Relaxed surfaces of TeNb4Sn (P4mm)

Miller indices refer to the conventional cell with roughly a = 3.4 Å, c = 10.7 Å. A slab's termination, or an adsorbate's site, needn't be the most stable one. Unless it was free, the lattice is the bulk crystal's, which may come from another functional.

A (001) slab (8 Nb, 2 Sn and 2 Te atoms), relaxed in r2SCAN+rVV10 with the first 6 atoms held:
12
Lattice="3.4713 0 0 0 3.4713 0 0 0 32.3976" pbc="T T F"
Nb 1.736 1.736 11.924
Nb 0 0 13.455
Sn 1.736 1.736 14.996
Te 0 0 17.402
Nb 1.736 1.736 18.759
Nb 0 0 20.407
Te 0 0 7.359
Nb 1.736 1.736 8.831
Nb 0 0 10.39
Nb 1.736 1.736 21.95
Nb 0 0 23.48
Sn 1.736 1.736 25.019
